Relaxed structures from a DFT study of a free-standing (001) film of 6 cation layers cut from tetragonal (P42/nmc) HfO2; indexed on a 3.6 × 3.6 × 5.2 Å cell, with 2 NH3 taken up on each face per 25 Å² cell

They can include metastable forms, forms that only their symmetry keeps from distorting, and reference structures, such as a clean host or a free molecule. Many lattices were held, and may come from another functional. Learned potentials proposed many of the starting structures, and made any amorphous part.

A film (12 H, 12 Hf, 4 N and 24 O atoms), relaxed in r2SCAN+rVV10:
52
Lattice="5.0421 0 0 0 5.0421 0 0 0 32.6" pbc="T T F"
H 4.711 2.007 7.02
H 2.191 4.528 7.021
H 3.177 1.792 7.661
H 0.656 4.313 7.662
H 4.31 0.585 7.812
N 4.171 1.6 7.772
H 1.789 3.106 7.812
N 1.65 4.121 7.773
O 1.544 1.548 8.889
O 4.065 4.069 8.89
Hf 2.509 0.005 9.823
Hf 5.03 2.526 9.823
O 3.793 1.267 10.787
O 1.272 3.788 10.787
O 1.254 1.244 11.421
O 3.774 3.765 11.421
Hf 2.509 2.514 12.412
Hf 5.03 5.035 12.413
O 3.752 1.235 13.422
O 1.23 3.755 13.422
O 1.23 1.234 13.993
O 3.751 3.756 13.993
Hf 5.028 2.511 15.007
Hf 2.507 5.033 15.007
O 3.768 1.248 16.025
O 1.247 3.769 16.025
O 1.248 1.249 16.577
O 3.769 3.77 16.577
Hf 2.506 2.512 17.595
Hf 5.027 5.033 17.595
O 3.765 1.249 18.609
O 1.244 3.77 18.609
O 1.247 1.254 19.179
O 3.768 3.775 19.179
Hf 2.529 0.014 20.189
Hf 0.008 2.535 20.189
O 3.779 1.28 21.181
O 1.257 3.801 21.181
O 1.281 1.3 21.814
O 3.802 3.821 21.814
Hf 0.02 0.015 22.778
Hf 2.541 2.536 22.778
O 4.085 1.571 23.712
O 1.564 4.092 23.712
N 1.619 1.675 24.827
H 0.604 1.817 24.792
N 4.14 4.196 24.826
H 3.125 4.338 24.792
H 1.808 0.679 24.93
H 4.329 3.2 24.929
H 2.032 2.209 25.58
H 4.553 4.73 25.58

A film (12 H, 12 Hf, 4 N and 24 O atoms), relaxed in r2SCAN+rVV10:
52
Lattice="5.0421 0 0 0 5.0421 0 0 0 33.2" pbc="T T F"
H 0.602 1.253 7.004
H 4.545 2.474 7.216
H 4.079 0.932 7.504
N 4.863 1.576 7.562
H 2.014 3.79 7.714
H 0.686 4.614 8.225
N 1.404 3.961 8.505
O 2.256 1.432 8.924
H 2.921 2.18 9.044
O 3.898 3.415 9.301
Hf 0.515 2.365 9.785
Hf 2.743 4.8 10.171
O 4.411 0.893 10.528
O 1.198 3.703 11.187
O 1.671 1.223 11.505
O 3.589 3.981 11.938
Hf 0.114 0.157 12.439
Hf 2.328 2.696 12.846
O 3.884 1.448 13.335
O 0.834 3.783 13.824
O 1.209 1.229 14.129
O 3.304 3.665 14.514
Hf 4.706 2.297 15.115
Hf 2.007 4.837 15.469
O 3.153 1.39 16.061
O 0.678 3.557 16.455
O 0.678 1.036 16.745
O 3.154 3.911 17.139
Hf 2.007 2.317 17.73
Hf 4.706 4.818 18.085
O 3.304 1.144 18.685
O 1.21 3.751 19.071
O 0.835 1.263 19.376
O 3.884 3.971 19.866
Hf 2.329 0.177 20.354
Hf 0.115 2.68 20.761
O 3.59 1.462 21.261
O 1.672 3.746 21.695
O 1.199 1.184 22.013
O 4.413 3.416 22.672
Hf 2.744 2.281 23.029
Hf 0.516 4.888 23.415
O 3.9 0.896 23.898
H 2.922 4.703 24.156
O 2.258 3.955 24.276
N 1.405 1.442 24.695
H 0.688 2.096 24.975
H 2.015 1.272 25.486
N 4.865 4.101 25.638
H 4.081 3.456 25.696
H 4.546 4.999 25.984
H 0.604 3.778 26.196

A film (12 H, 12 Hf, 4 N and 24 O atoms), relaxed in r2SCAN+rVV10:
52
Lattice="5.0421 0 0 0 5.0421 0 0 0 33.5" pbc="T T F"
H 3.441 4.836 7.02
H 1.649 3.436 7.107
N 3.636 0.119 7.96
H 3.471 1.13 8.029
H 1.544 2.051 8.037
H 0.299 3.107 8.048
N 1.325 3.051 7.985
H 4.64 0.013 8.136
O 3.842 2.675 9.109
O 1.223 0.57 9.366
Hf 2.514 4.058 9.834
Hf 4.999 1.69 10.443
O 3.774 0.144 10.851
O 1.125 3.28 11.187
O 3.61 2.783 11.755
O 0.81 0.893 12.221
Hf 4.672 4.305 12.638
Hf 2.179 2.095 13.053
O 3.347 0.491 13.493
O 1.093 3.654 13.988
O 3.658 3.181 14.346
O 1.419 1.316 14.906
Hf 2.571 4.717 15.301
Hf 0.044 2.52 15.725
O 3.936 0.892 16.123
O 1.117 4.082 16.687
O 3.584 3.586 16.98
O 0.769 1.749 17.588
Hf 4.677 0.092 17.952
Hf 2.157 2.953 18.389
O 3.288 1.301 18.759
O 1.082 4.511 19.346
O 3.666 4.002 19.622
O 1.467 2.2 20.285
Hf 2.576 0.516 20.599
Hf 0.025 3.367 21.049
O 3.993 1.696 21.401
O 1.104 4.938 21.969
O 3.552 4.424 22.264
O 0.635 2.699 23.037
Hf 4.736 0.908 23.277
Hf 2.143 3.883 23.689
O 3.182 2.061 24.069
H 2.427 1.423 24.292
O 1.252 0.443 24.509
N 3.794 4.646 24.933
H 4.512 3.971 25.158
H 3.626 0.174 25.753
H 1.149 2.019 25.797
N 1.482 2.983 25.888
H 2.399 2.956 26.319
H 0.87 3.531 26.48
